Relaxed structures from a DFT study of interstitial H at the C core of the basal 90° Shockley partial in SiC (P63mc)

They can include metastable forms and reference structures, such as a clean host or a free molecule. Learned potentials proposed many of the starting structures, and made any amorphous part.

The defect in the dipole's cell (C448HSi448, net moment 1 μB), relaxed in r2SCAN:
897
Lattice="19.5527 -20.1928 -1.5565 17.7566 20.1928 1.5522 0 0 12.3107" pbc="T T T"
Si 8.984 -2.394 -0.171
C 8.896 -5.509 -0.058
C 17.572 -17.964 -0.019
Si 19.362 -17.341 -0.016
C 19.451 -15.447 -0.016
Si 15.937 -14.795 -0.016
Si 21.24 -14.818 -0.017
C 15.969 -12.905 -0.014
C 21.281 -12.917 -0.017
Si 14.205 -12.276 -0.013
Si 19.511 -12.286 -0.015
Si 24.852 -12.309 -0.022
C 14.206 -10.403 -0.012
C 19.521 -10.394 -0.013
C 24.866 -10.397 -0.016
Si 12.431 -9.793 -0.013
Si 17.743 -9.765 -0.011
Si 23.084 -9.754 -0.014
Si 28.433 -9.761 -0.017
C 12.415 -7.92 -0.016
C 17.722 -7.872 -0.009
C 23.077 -7.843 -0.01
C 28.442 -7.832 -0.01
Si 8.887 -7.357 -0.032
Si 14.174 -7.285 -0.009
Si 19.491 -7.24 -0.009
Si 24.859 -7.197 -0.009
Si 30.235 -7.206 -0.018
C 14.135 -5.409 -0.005
C 19.439 -5.35 -0.006
C 24.83 -5.285 -0.003
C 30.261 -5.289 -0.022
Si 10.651 -4.893 -0.012
Si 5.414 -4.8 -0.014
Si 15.879 -4.75 -0.003
Si 21.204 -4.705 -0.008
Si 32.081 -4.69 -0.014
Si 26.619 -4.618 0.03
C 10.664 -3.062 0.001
C 5.498 -2.896 -0.004
C 15.78 -2.858 0.005
C 21.088 -2.81 -0.01
C 32.162 -2.784 -0.02
Si 13.997 -2.257 0.009
Si 3.778 -2.243 -0.001
Si 19.269 -2.197 -0.003
Si 24.643 -2.115 0.012
Si 30.374 -2.108 -0.031
C 13.794 -0.369 0.033
C 3.935 -0.347 0.021
C 19.059 -0.312 0.001
C 36.003 -0.304 -0.012
C 26.564 -2.684 0.091
Si 12.002 0.224 0.079
Si 27.168 0.537 0.37
H 6.991 0.064 1.06
Si 9.442 0.179 1.25
C 8.103 -3.039 1.384
Si 25.078 0.535 1.404
C 8.959 2.071 1.426
C 20.226 -17.978 1.524
Si 22.033 -17.357 1.527
C 22.116 -15.462 1.522
C 16.803 -15.432 1.522
Si 18.581 -14.806 1.521
Si 23.916 -14.846 1.517
C 13.325 -12.883 1.526
C 18.622 -12.911 1.523
C 23.952 -12.935 1.519
Si 16.855 -12.281 1.524
Si 22.177 -12.292 1.522
C 11.55 -10.413 1.528
C 16.86 -10.398 1.526
C 22.191 -10.392 1.525
C 27.54 -10.409 1.522
Si 9.774 -9.81 1.526
Si 15.085 -9.778 1.527
Si 20.409 -9.76 1.526
Si 25.761 -9.753 1.523
C 9.768 -7.946 1.515
C 15.065 -7.895 1.528
C 20.393 -7.86 1.53
C 25.763 -7.831 1.528
Si 11.534 -7.331 1.529
Si 16.826 -7.257 1.531
Si 22.168 -7.224 1.529
Si 27.549 -7.188 1.533
C 6.264 -5.451 1.519
C 11.517 -5.472 1.534
C 16.776 -5.372 1.535
C 22.12 -5.33 1.532
C 27.557 -5.268 1.546
Si 8.043 -4.883 1.466
Si 13.25 -4.792 1.534
Si 18.53 -4.726 1.534
Si 23.893 -4.675 1.533
Si 29.385 -4.656 1.531
C 2.89 -2.866 1.538
C 13.181 -2.902 1.548
C 18.416 -2.833 1.537
C 23.777 -2.781 1.536
C 29.454 -2.759 1.531
Si 6.415 -2.352 1.539
Si 11.412 -2.323 1.537
Si 16.615 -2.218 1.546
Si 21.94 -2.174 1.534
Si 33.115 -2.174 1.523
C 1.336 -0.314 1.544
C 21.694 -0.292 1.532
C 33.356 -0.281 1.496
Si 19.895 0.329 1.543
Si 35.156 0.337 1.518
Si 29.923 0.394 1.521
C 3.344 2.2 1.536
C 19.725 2.221 1.544
Si 10.749 2.748 1.523
Si 5.17 2.806 1.544
Si 16.154 2.821 1.55
Si 21.468 2.866 1.541
Si 31.855 2.894 1.54
C 5.243 4.702 1.532
C 10.683 4.652 1.533
C 16.067 4.712 1.545
C 21.395 4.75 1.546
C 31.919 4.779 1.54
Si 7.053 5.304 1.509
Si 12.467 5.311 1.542
Si 17.837 5.355 1.544
Si 28.424 5.457 1.547
C 7.076 7.228 1.527
C 12.442 7.223 1.542
C 17.798 7.251 1.544
C 23.118 7.284 1.548
C 28.425 7.321 1.542
Si 10.653 7.852 1.538
Si 16.012 7.87 1.544
Si 21.341 7.889 1.545
Si 26.65 7.915 1.548
C 10.657 9.771 1.541
C 16.007 9.765 1.544
C 21.329 9.767 1.543
C 26.644 9.776 1.54
Si 14.229 10.401 1.543
Si 19.559 10.398 1.543
Si 24.868 10.384 1.541
C 14.252 12.308 1.545
C 19.574 12.29 1.543
C 24.868 12.252 1.537
Si 16.041 12.93 1.545
Si 21.35 12.903 1.542
C 16.096 14.824 1.546
C 21.394 14.789 1.542
Si 17.892 15.451 1.546
C 18.004 17.348 1.549
Si 16.253 17.995 1.547
Si 27.661 -2.093 1.606
C 11.187 -0.431 1.604
C 16.396 -0.332 1.563
Si 3.134 0.314 1.562
Si 14.575 0.282 1.59
C 14.383 2.176 1.556
C 30.08 2.288 1.556
C 24.909 2.387 1.552
Si 26.66 2.991 1.601
C 26.663 4.847 1.573
Si 23.146 5.405 1.552
C 28.154 -0.24 1.736
C 6.93 -0.568 1.954
C 8.396 -0.582 2.596
Si 8.857 -2.396 2.942
C 8.888 -5.486 3.03
Si 24.683 -2.119 3.044
C 24.41 -0.237 3.001
C 30.816 -0.249 3.012
Si 32.559 0.361 3.048
Si 7.943 2.714 2.981
C 7.954 4.638 3.029
C 17.569 -17.963 3.058
Si 19.361 -17.338 3.06
C 19.448 -15.445 3.06
Si 15.946 -14.781 3.062
Si 21.237 -14.819 3.059
C 15.976 -12.897 3.064
C 21.28 -12.917 3.059
Si 14.208 -12.278 3.067
Si 19.509 -12.286 3.062
Si 24.854 -12.309 3.055
C 14.208 -10.406 3.067
C 19.52 -10.394 3.065
C 24.867 -10.397 3.062
Si 12.433 -9.798 3.066
Si 17.742 -9.766 3.066
Si 23.085 -9.754 3.064
Si 28.433 -9.76 3.063
C 12.421 -7.93 3.064
C 17.721 -7.874 3.069
C 23.077 -7.843 3.067
C 28.442 -7.831 3.073
Si 8.887 -7.345 3.051
Si 14.176 -7.287 3.067
Si 19.49 -7.241 3.069
Si 24.86 -7.198 3.067
Si 30.235 -7.206 3.074
C 14.138 -5.41 3.07
C 19.437 -5.352 3.073
C 24.833 -5.288 3.069
C 30.263 -5.289 3.082
Si 5.418 -4.812 3.068
Si 10.634 -4.848 3.059
Si 15.879 -4.748 3.075
Si 21.201 -4.707 3.071
Si 32.088 -4.698 3.072
Si 26.622 -4.62 3.075
C 10.609 -2.963 3.072
C 5.513 -2.93 3.075
C 15.777 -2.855 3.083
C 21.082 -2.815 3.072
C 32.181 -2.803 3.075
C 26.572 -2.688 3.078
Si 13.988 -2.252 3.094
Si 3.798 -2.244 3.072
Si 19.266 -2.199 3.077
Si 30.411 -2.112 3.067
C 3.997 -0.344 3.085
C 19.048 -0.315 3.076
C 35.996 -0.301 3.069
Si 0.497 0.324 3.085
Si 17.25 0.311 3.09
Si 22.554 0.361 3.05
C 6.069 2.137 3.06
C 11.663 2.114 3.095
C 17.071 2.204 3.086
C 22.353 2.247 3.082
C 32.706 2.255 3.072
C 27.524 2.377 3.147
Si 13.454 2.78 3.095
Si 18.825 2.844 3.081
Si 24.069 2.93 3.102
Si 34.48 2.872 3.07
Si 29.274 2.998 3.09
C 13.376 4.679 3.083
C 18.74 4.731 3.082
C 24.029 4.802 3.101
C 29.298 4.85 3.081
Si 9.757 5.276 3.068
Si 15.156 5.334 3.084
Si 20.5 5.375 3.083
Si 25.781 5.445 3.107
Si 31.068 5.436 3.079
C 9.757 7.206 3.076
C 15.121 7.238 3.083
C 20.463 7.264 3.083
C 25.769 7.311 3.091
Si 7.977 7.862 3.069
Si 13.332 7.859 3.082
Si 18.683 7.879 3.082
Si 23.993 7.904 3.086
Si 29.31 7.917 3.082
C 13.332 9.766 3.083
C 18.673 9.767 3.082
C 23.984 9.771 3.081
Si 11.553 10.418 3.081
Si 16.899 10.4 3.082
Si 22.212 10.393 3.081
C 11.569 12.342 3.084
C 16.92 12.298 3.083
C 22.219 12.274 3.08
Si 18.701 12.92 3.082
Si 23.993 12.871 3.075
Si 13.367 12.95 3.083
C 18.755 14.81 3.084
C 13.412 14.851 3.083
Si 20.541 15.43 3.084
Si 15.222 15.467 3.084
C 15.327 17.366 3.084
Si 18.91 17.981 3.09
C 13.709 -0.369 3.151
Si 11.833 0.214 3.204
Si 5.793 0.256 3.178
Si 27.873 0.564 3.441
Si 8.379 0.203 4.352
C 8.072 -3.018 4.518
Si 29.966 0.54 4.469
C 8.8 2.078 4.516
C 20.225 -17.976 4.595
Si 22.031 -17.355 4.598
C 22.115 -15.46 4.594
C 16.8 -15.433 4.6
Si 18.579 -14.807 4.6
Si 23.915 -14.844 4.59
C 13.322 -12.89 4.605
C 18.621 -12.911 4.601
C 23.951 -12.933 4.592
Si 16.855 -12.28 4.604
Si 22.176 -12.291 4.597
C 11.551 -10.413 4.605
C 16.86 -10.397 4.606
C 22.191 -10.391 4.602
C 27.539 -10.409 4.599
Si 9.774 -9.812 4.601
Si 15.085 -9.776 4.606
Si 20.409 -9.759 4.604
Si 25.761 -9.752 4.601
C 9.769 -7.949 4.589
C 15.064 -7.892 4.607
C 20.394 -7.858 4.607
C 25.762 -7.828 4.606
Si 11.533 -7.33 4.596
Si 16.826 -7.256 4.609
Si 22.171 -7.221 4.607
Si 27.545 -7.178 4.612
C 6.262 -5.462 4.601
C 11.516 -5.468 4.593
C 16.775 -5.372 4.613
C 22.127 -5.324 4.609
C 27.535 -5.244 4.624
Si 8.028 -4.876 4.568
Si 13.255 -4.803 4.611
Si 18.529 -4.726 4.612
Si 23.905 -4.668 4.607
Si 29.339 -4.605 4.607
C 2.898 -2.861 4.613
C 13.194 -2.922 4.624
C 18.415 -2.834 4.616
C 23.811 -2.765 4.599
C 29.336 -2.631 4.603
Si 11.429 -2.374 4.643
Si 6.392 -2.297 4.62
Si 16.617 -2.218 4.622
Si 21.952 -2.172 4.604
Si 33.126 -2.175 4.604
C 1.364 -0.315 4.626
C 16.41 -0.332 4.63
C 21.694 -0.292 4.581
C 33.357 -0.282 4.602
Si 14.602 0.285 4.65
Si 19.893 0.328 4.604
Si 35.154 0.338 4.61
Si 25.118 0.387 4.6
C 3.365 2.192 4.622
C 14.399 2.178 4.629
C 19.72 2.221 4.619
C 24.956 2.285 4.633
C 30.137 2.39 4.619
Si 10.685 2.683 4.608
Si 5.199 2.787 4.623
Si 16.162 2.824 4.625
Si 21.462 2.866 4.619
Si 31.887 2.936 4.613
C 10.655 4.618 4.614
C 5.253 4.691 4.61
C 16.072 4.714 4.622
C 21.392 4.752 4.622
C 26.661 4.833 4.649
C 31.938 4.808 4.615
Si 7.062 5.294 4.589
Si 12.452 5.294 4.619
Si 17.84 5.357 4.621
Si 23.14 5.417 4.628
Si 28.424 5.447 4.63
C 7.079 7.222 4.604
C 12.435 7.214 4.619
C 17.799 7.252 4.621
C 23.114 7.291 4.625
C 28.425 7.315 4.623
Si 10.652 7.853 4.615
Si 16.013 7.87 4.621
Si 21.339 7.892 4.622
Si 26.651 7.913 4.627
C 10.657 9.772 4.618
C 16.007 9.765 4.621
C 21.328 9.769 4.62
C 26.644 9.773 4.618
Si 14.23 10.404 4.62
Si 19.558 10.398 4.621
Si 24.869 10.385 4.618
C 14.252 12.311 4.621
C 19.574 12.289 4.621
C 24.869 12.255 4.614
Si 16.041 12.931 4.621
Si 21.349 12.901 4.62
C 16.096 14.825 4.622
C 21.395 14.784 4.62
Si 17.893 15.452 4.623
C 18.004 17.35 4.627
Si 16.252 17.995 4.625
Si 27.38 -2.064 4.672
C 6.614 -0.398 4.715
Si 3.188 0.3 4.65
Si 26.667 2.973 4.675
C 26.893 -0.233 4.798
C 11.034 -0.545 4.856
C 9.499 -0.561 5.568
Si 8.985 -2.393 5.994
C 17.57 -17.964 6.131
Si 19.359 -17.339 6.132
C 19.449 -15.446 6.135
Si 15.937 -14.795 6.14
Si 21.237 -14.815 6.133
C 15.969 -12.905 6.141
C 21.28 -12.914 6.135
Si 14.205 -12.276 6.143
Si 19.51 -12.284 6.139
Si 24.851 -12.305 6.131
C 14.206 -10.403 6.144
C 19.52 -10.393 6.142
C 24.866 -10.394 6.138
Si 12.431 -9.794 6.144
Si 17.743 -9.764 6.144
Si 23.084 -9.753 6.141
Si 28.433 -9.761 6.139
C 12.415 -7.921 6.142
C 17.722 -7.872 6.147
C 23.077 -7.842 6.145
C 28.442 -7.831 6.145
Si 8.887 -7.358 6.126
Si 14.174 -7.285 6.148
Si 19.491 -7.24 6.147
Si 24.859 -7.197 6.146
Si 30.235 -7.206 6.137
C 8.896 -5.51 6.103
C 19.439 -5.35 6.15
C 30.261 -5.289 6.133
Si 10.651 -4.894 6.146
Si 5.412 -4.812 6.137
Si 21.204 -4.705 6.148
Si 32.081 -4.69 6.141
C 5.495 -2.925 6.141
C 21.089 -2.81 6.146
C 32.161 -2.784 6.134
Si 30.373 -2.108 6.123
C 24.233 -0.261 6.104
C 36.008 -0.303 6.139
C 30.638 -0.216 6.075
Si 22.49 0.351 6.131
Si 32.49 0.371 6.118
C 32.693 2.256 6.15
Si 7.953 2.724 6.099
Si 34.474 2.869 6.15
C 7.957 4.646 6.128
Si 9.758 5.282 6.148
Si 7.977 7.863 6.146
C 14.136 -5.409 6.153
C 24.83 -5.285 6.152
Si 15.879 -4.75 6.154
Si 26.619 -4.618 6.186
C 10.663 -3.064 6.161
C 15.781 -2.858 6.162
C 26.564 -2.684 6.246
Si 13.997 -2.256 6.168
Si 3.794 -2.236 6.161
Si 19.269 -2.197 6.153
Si 24.643 -2.115 6.168
C 13.792 -0.368 6.192
C 4.056 -0.342 6.213
C 19.059 -0.312 6.156
Si 11.998 0.225 6.242
Si 0.496 0.325 6.153
Si 17.245 0.311 6.171
C 6.096 2.145 6.177
C 11.691 2.118 6.151
C 17.069 2.204 6.167
C 22.345 2.247 6.153
C 27.512 2.354 6.226
Si 13.467 2.793 6.159
Si 18.825 2.841 6.161
Si 24.064 2.934 6.155
Si 29.265 2.946 6.173
C 13.382 4.687 6.159
C 18.74 4.729 6.161
C 24.027 4.803 6.159
C 29.291 4.819 6.167
Si 15.16 5.338 6.159
Si 20.5 5.373 6.162
Si 25.781 5.442 6.181
Si 31.061 5.424 6.157
C 9.758 7.21 6.153
C 15.123 7.24 6.159
C 20.463 7.263 6.161
C 25.769 7.309 6.168
Si 13.334 7.859 6.157
Si 18.683 7.879 6.161
Si 23.993 7.903 6.164
Si 29.31 7.918 6.16
C 13.334 9.764 6.158
C 18.672 9.766 6.16
C 23.984 9.77 6.158
Si 11.555 10.414 6.158
Si 16.899 10.4 6.16
Si 22.212 10.391 6.159
C 11.575 12.331 6.162
C 16.92 12.299 6.16
C 22.219 12.271 6.157
Si 13.369 12.948 6.162
Si 18.701 12.92 6.16
Si 23.993 12.866 6.155
C 13.418 14.847 6.165
C 18.756 14.811 6.16
Si 20.543 15.433 6.16
Si 15.225 15.466 6.162
C 15.333 17.364 6.164
Si 18.917 17.981 6.166
Si 5.938 0.248 6.287
Si 27.168 0.538 6.525
Si 9.419 0.2 7.382
C 8.075 -3.033 7.532
Si 8.033 -4.881 7.621
C 33.353 -0.281 7.648
Si 25.078 0.535 7.56
C 8.97 2.093 7.577
C 20.213 -17.977 7.67
Si 22.013 -17.343 7.671
C 22.111 -15.452 7.67
C 16.803 -15.432 7.677
Si 18.581 -14.807 7.675
Si 23.911 -14.836 7.664
C 13.325 -12.884 7.682
C 18.622 -12.91 7.678
C 23.949 -12.928 7.67
Si 16.856 -12.281 7.679
Si 22.175 -12.289 7.675
C 11.55 -10.413 7.684
C 16.86 -10.398 7.681
C 22.19 -10.39 7.68
C 27.539 -10.408 7.677
Si 9.774 -9.81 7.682
Si 15.085 -9.778 7.683
Si 20.408 -9.759 7.682
Si 25.76 -9.753 7.679
C 9.768 -7.946 7.672
C 15.066 -7.895 7.684
C 20.392 -7.86 7.685
C 25.763 -7.83 7.684
Si 11.533 -7.329 7.686
Si 16.827 -7.257 7.686
Si 22.168 -7.224 7.685
Si 27.549 -7.188 7.689
C 6.259 -5.457 7.675
C 11.515 -5.469 7.693
C 16.777 -5.372 7.691
C 22.12 -5.329 7.687
C 27.557 -5.268 7.701
Si 13.247 -4.79 7.691
Si 18.53 -4.726 7.69
Si 23.893 -4.675 7.689
Si 29.385 -4.656 7.686
C 2.887 -2.873 7.688
C 13.175 -2.899 7.706
C 18.417 -2.833 7.693
C 23.777 -2.781 7.691
C 29.454 -2.759 7.686
Si 6.377 -2.354 7.686
Si 11.405 -2.314 7.695
Si 16.616 -2.217 7.702
Si 21.941 -2.174 7.689
Si 33.115 -2.174 7.677
C 1.336 -0.315 7.691
C 16.396 -0.331 7.719
C 21.694 -0.292 7.687
Si 3.141 0.307 7.702
Si 14.576 0.284 7.747
Si 19.895 0.329 7.698
Si 35.151 0.337 7.667
Si 29.923 0.394 7.676
C 3.344 2.201 7.695
C 14.383 2.177 7.712
C 19.725 2.221 7.7
C 30.08 2.288 7.711
C 24.909 2.387 7.707
Si 5.177 2.808 7.687
Si 10.753 2.756 7.678
Si 16.155 2.822 7.705
Si 21.468 2.866 7.697
Si 31.854 2.893 7.695
C 5.243 4.706 7.683
C 10.688 4.659 7.69
C 16.068 4.712 7.7
C 21.395 4.75 7.701
C 26.663 4.846 7.728
C 31.919 4.779 7.695
Si 7.053 5.31 7.664
Si 12.469 5.315 7.697
Si 17.838 5.356 7.699
Si 23.146 5.404 7.707
Si 28.424 5.457 7.702
C 7.076 7.232 7.681
C 12.443 7.226 7.697
C 17.798 7.251 7.699
C 23.118 7.283 7.703
C 28.425 7.321 7.698
Si 10.654 7.854 7.694
Si 16.013 7.87 7.699
Si 21.341 7.888 7.7
Si 26.65 7.914 7.704
C 10.658 9.772 7.697
C 16.007 9.765 7.699
C 21.329 9.766 7.698
C 26.644 9.775 7.696
Si 14.229 10.402 7.699
Si 19.558 10.397 7.698
Si 24.868 10.382 7.697
C 24.868 12.25 7.693
C 14.252 12.308 7.7
C 19.573 12.288 7.698
Si 16.041 12.93 7.7
Si 21.349 12.9 7.696
C 16.097 14.824 7.701
C 21.392 14.782 7.696
Si 17.893 15.45 7.7
C 18.005 17.347 7.702
Si 16.255 17.995 7.7
Si 27.661 -2.093 7.761
C 11.169 -0.424 7.768
Si 26.661 2.991 7.757
C 6.75 -0.519 7.911
C 28.154 -0.24 7.891
C 8.282 -0.53 8.64
Si 8.812 -2.361 9.073
Si 7.937 2.724 9.125
C 17.568 -17.964 9.214
Si 19.359 -17.339 9.214
C 19.449 -15.446 9.215
Si 15.948 -14.782 9.218
Si 21.237 -14.818 9.213
C 15.976 -12.898 9.22
C 21.28 -12.916 9.215
Si 14.208 -12.278 9.222
Si 19.51 -12.286 9.218
Si 24.853 -12.309 9.21
C 14.208 -10.406 9.223
C 19.52 -10.394 9.22
C 24.867 -10.396 9.217
Si 12.433 -9.798 9.222
Si 17.742 -9.766 9.222
Si 23.084 -9.754 9.219
Si 28.432 -9.76 9.219
C 12.421 -7.93 9.219
C 17.722 -7.874 9.225
C 23.077 -7.843 9.223
C 28.442 -7.831 9.228
Si 8.885 -7.343 9.205
Si 14.176 -7.286 9.222
Si 19.49 -7.241 9.225
Si 24.859 -7.198 9.223
Si 30.235 -7.206 9.23
C 8.882 -5.483 9.182
C 14.138 -5.409 9.225
C 19.437 -5.351 9.228
C 24.833 -5.288 9.224
C 30.263 -5.29 9.238
Si 5.41 -4.817 9.221
Si 10.622 -4.835 9.212
Si 15.878 -4.747 9.23
Si 21.202 -4.707 9.226
Si 32.088 -4.698 9.227
Si 26.622 -4.62 9.23
C 5.494 -2.939 9.231
C 10.579 -2.941 9.222
C 15.776 -2.854 9.238
C 21.083 -2.815 9.227
C 32.182 -2.803 9.23
C 26.572 -2.688 9.233
Si 3.78 -2.247 9.226
Si 13.987 -2.249 9.249
Si 19.267 -2.199 9.232
Si 24.683 -2.119 9.2
Si 30.411 -2.112 9.222
C 3.954 -0.351 9.241
C 19.049 -0.315 9.231
C 35.983 -0.302 9.216
C 24.41 -0.237 9.157
C 30.817 -0.25 9.167
Si 0.477 0.324 9.225
Si 17.251 0.311 9.246
Si 22.554 0.361 9.206
Si 32.56 0.36 9.202
C 6.068 2.145 9.203
C 17.071 2.205 9.241
C 22.353 2.247 9.238
C 32.706 2.254 9.227
Si 18.825 2.844 9.237
Si 34.48 2.871 9.224
Si 29.274 2.998 9.246
C 7.953 4.645 9.183
C 13.377 4.68 9.239
C 18.741 4.731 9.238
C 29.298 4.85 9.236
Si 9.757 5.279 9.223
Si 15.157 5.335 9.24
Si 20.5 5.375 9.239
Si 31.069 5.435 9.234
C 9.758 7.208 9.231
C 15.122 7.239 9.238
C 20.463 7.263 9.239
C 25.769 7.311 9.247
Si 7.977 7.864 9.225
Si 13.332 7.86 9.238
Si 18.683 7.879 9.238
Si 23.993 7.904 9.242
Si 29.31 7.917 9.238
C 13.332 9.766 9.238
C 18.672 9.766 9.237
C 23.984 9.771 9.237
Si 11.553 10.418 9.236
Si 16.898 10.399 9.237
Si 22.211 10.391 9.237
C 11.569 12.343 9.239
C 16.919 12.297 9.238
C 22.218 12.271 9.235
Si 18.7 12.918 9.237
Si 23.992 12.868 9.231
Si 13.366 12.95 9.238
C 18.754 14.807 9.238
C 13.411 14.851 9.238
Si 20.539 15.427 9.236
Si 15.221 15.467 9.238
C 15.326 17.365 9.236
Si 18.909 17.98 9.241
C 13.707 -0.367 9.305
Si 5.746 0.258 9.284
C 11.663 2.118 9.251
C 27.524 2.377 9.303
Si 13.454 2.782 9.251
Si 24.069 2.93 9.257
C 24.029 4.801 9.257
Si 25.781 5.445 9.262
Si 11.829 0.218 9.358
Si 27.873 0.564 9.597
Si 8.344 0.212 10.462
Si 29.968 0.539 10.625
Si 23.914 -14.844 10.744
C 23.951 -12.933 10.749
C 9.769 -7.948 10.743
Si 11.532 -7.326 10.748
C 11.513 -5.462 10.743
Si 8.026 -4.871 10.718
C 8.062 -3.01 10.664
C 21.694 -0.292 10.737
C 8.788 2.079 10.663
Si 5.163 2.797 10.742
Si 7.057 5.295 10.741
C 20.217 -17.978 10.755
Si 22.015 -17.345 10.751
C 22.113 -15.455 10.753
C 16.802 -15.434 10.756
Si 18.581 -14.808 10.756
C 13.322 -12.891 10.761
C 18.622 -12.912 10.757
Si 16.856 -12.281 10.759
Si 22.177 -12.292 10.754
C 11.55 -10.413 10.76
C 16.86 -10.398 10.761
C 22.191 -10.391 10.758
C 27.538 -10.41 10.754
Si 9.774 -9.811 10.756
Si 15.085 -9.776 10.761
Si 20.409 -9.759 10.759
Si 25.76 -9.753 10.757
C 15.065 -7.893 10.762
C 20.394 -7.858 10.763
C 25.761 -7.829 10.762
Si 16.826 -7.257 10.764
Si 22.171 -7.221 10.762
Si 27.545 -7.178 10.767
C 6.258 -5.455 10.758
C 16.776 -5.372 10.768
C 22.127 -5.324 10.764
C 27.535 -5.244 10.78
Si 13.253 -4.801 10.764
Si 18.529 -4.726 10.767
Si 23.905 -4.668 10.762
Si 29.339 -4.605 10.763
C 2.886 -2.866 10.768
C 13.188 -2.92 10.775
C 18.416 -2.833 10.771
C 23.811 -2.765 10.755
C 29.337 -2.631 10.758
Si 11.421 -2.368 10.791
Si 6.378 -2.305 10.766
Si 16.617 -2.217 10.777
Si 21.952 -2.172 10.759
Si 33.126 -2.175 10.76
Si 27.38 -2.064 10.828
C 6.607 -0.431 10.804
C 1.317 -0.316 10.766
C 16.412 -0.331 10.784
C 33.356 -0.283 10.757
Si 3.115 0.325 10.763
Si 14.604 0.286 10.803
Si 19.894 0.328 10.76
Si 35.152 0.337 10.764
Si 25.118 0.387 10.755
C 3.319 2.219 10.766
C 14.399 2.179 10.785
C 19.72 2.221 10.774
C 24.956 2.285 10.788
C 30.138 2.39 10.774
Si 10.682 2.683 10.761
Si 16.162 2.825 10.78
Si 21.462 2.866 10.774
Si 31.889 2.936 10.769
Si 26.667 2.973 10.83
C 10.653 4.617 10.769
C 5.243 4.706 10.753
C 16.072 4.714 10.778
C 21.392 4.752 10.777
C 26.661 4.833 10.804
C 31.939 4.808 10.771
Si 12.451 5.294 10.774
Si 17.84 5.357 10.777
Si 23.14 5.417 10.783
Si 28.424 5.446 10.785
C 7.078 7.223 10.759
C 12.435 7.214 10.774
C 17.799 7.252 10.777
C 23.114 7.291 10.78
C 28.425 7.314 10.778
Si 10.651 7.853 10.771
Si 16.013 7.87 10.776
Si 21.339 7.891 10.778
Si 26.651 7.913 10.782
C 10.657 9.772 10.774
C 16.007 9.765 10.776
C 21.327 9.769 10.776
C 26.643 9.773 10.773
Si 14.229 10.404 10.776
Si 19.557 10.397 10.776
Si 24.869 10.385 10.775
C 14.251 12.311 10.777
C 19.572 12.287 10.776
C 24.868 12.256 10.771
Si 16.04 12.93 10.777
Si 21.347 12.899 10.775
C 16.095 14.824 10.777
C 21.389 14.779 10.775
Si 17.89 15.45 10.776
C 17.999 17.348 10.778
Si 16.248 17.995 10.777
C 11.027 -0.539 11.006
C 26.893 -0.233 10.954
C 9.48 -0.56 11.696
Si 5.544 0.473 11.926
C 30.639 -0.217 12.232
Si 7.949 2.718 12.25
C 24.233 -0.261 12.26
Si 0.488 0.324 12.311
Si 17.245 0.311 12.326
Si 22.49 0.351 12.286
Si 32.493 0.371 12.276
C 11.688 2.116 12.305
C 6.073 2.203 12.319
C 17.069 2.203 12.322
C 22.345 2.247 12.308
C 32.694 2.256 12.306
Si 13.465 2.793 12.314
Si 18.825 2.841 12.317
Si 24.064 2.934 12.31
Si 29.266 2.946 12.329
Si 34.476 2.868 12.307
C 7.953 4.639 12.282
C 13.381 4.686 12.314
C 18.74 4.729 12.316
C 24.026 4.803 12.315
C 29.292 4.819 12.322
Si 9.755 5.279 12.301
Si 15.159 5.338 12.314
Si 20.5 5.374 12.317
Si 25.781 5.442 12.336
Si 31.062 5.424 12.312
C 9.757 7.208 12.308
C 15.123 7.239 12.314
C 20.463 7.263 12.317
C 25.768 7.309 12.323
Si 7.976 7.862 12.302
Si 13.333 7.858 12.312
Si 18.683 7.879 12.316
Si 23.993 7.904 12.319
Si 29.31 7.918 12.315
C 13.333 9.764 12.313
C 18.672 9.766 12.316
C 23.984 9.771 12.314
Si 11.555 10.413 12.314
Si 16.898 10.399 12.315
Si 22.212 10.392 12.314
C 11.575 12.331 12.317
C 16.919 12.298 12.316
C 22.218 12.272 12.313
Si 13.369 12.948 12.318
Si 18.7 12.919 12.315
Si 23.992 12.869 12.311
C 13.417 14.847 12.32
C 18.753 14.81 12.316
Si 20.538 15.431 12.314
Si 15.225 15.466 12.318
C 15.333 17.364 12.319
Si 18.903 17.982 12.318
C 27.512 2.354 12.381
